Relaxed point defects in VCuNa2Se4 (C2)

Each is one defect in a periodic cell, named by the atoms that it adds and removes. Nearby atoms may have rearranged, and its site needn't be the most stable one. Unless it was free, the lattice is the bulk crystal's, which may come from another functional.

One Cu vacancy (Cu7Na16Se32V8), relaxed in r2SCAN+rVV10:
63
Lattice="6.0768 0 10.8108 1.4068 0 -20.796 -15.8955 10.955 -16.6289" pbc="T T T"
Se -13.336 10.909 -32.221
V -11.45 9.615 -32.02
Se -10.296 8.213 -26.83
Se -13.308 10.885 -26.788
V -8.412 6.918 -26.614
Cu -8.412 9.669 -26.614
Na -5.673 5.621 -24.444
Na -8.146 8.421 -23.383
Se -5.158 8.34 -23.095
Cu -12.154 9.682 -21.622
Se -10.256 8.25 -21.363
Cu -5.373 6.878 -21.209
Se -0.416 2.748 -21.046
Se -3.49 5.424 -21.002
Se -5.589 8.34 -19.322
Na -2.595 2.897 -19.111
Se 1.131 0.154 -18.905
Se -8.849 8.312 -18.093
Na -5.074 5.621 -17.974
Se -2.091 5.642 -17.686
Se -10.999 10.885 -16.455
Cu -9.115 6.859 -16.216
V -9.115 9.588 -16.216
Se -7.226 5.42 -15.98
Cu -2.335 4.188 -15.803
Se -0.44 2.742 -15.603
Se -9.382 8.312 -14.34
Na -6.375 8.322 -13.999
Se -2.579 5.642 -13.921
Se -5.789 5.68 -12.643
Na -2.075 2.897 -12.496
Se 0.934 2.845 -12.28
Na 4.792 0.212 -12.082
Se -7.974 8.25 -11.069
Se -10.971 10.909 -11.022
V -6.077 6.936 -10.811
Se -1.18 5.424 -10.605
Cu 0.703 1.383 -10.398
V 0.703 4.124 -10.398
Se -6.365 5.68 -8.978
Na -10.085 8.421 -9.05
Na -3.433 5.591 -8.732
Se 0.472 2.845 -8.516
Na -5.779 8.322 -7.622
Se -2.807 2.858 -7.288
Na 1.025 0.108 -7.161
Se 3.991 0.178 -6.872
Se -4.928 5.42 -5.641
Se -7.935 8.213 -5.602
V -3.038 4.13 -5.405
Se 1.846 2.742 -5.193
V 3.742 1.457 -4.993
Se -3.27 2.858 -3.523
Se 3.492 0.178 -3.113
Na -0.233 3.009 -3.046
Na 6.459 0.108 -2.824
Na -2.644 5.591 -2.078
Se 0.276 0.154 -1.891
V 0 1.443 0
Se 1.823 2.748 0.25
Na 2.691 0.212 2.097
Na 0.233 3.009 3.046
Cu 3.038 1.4 5.405
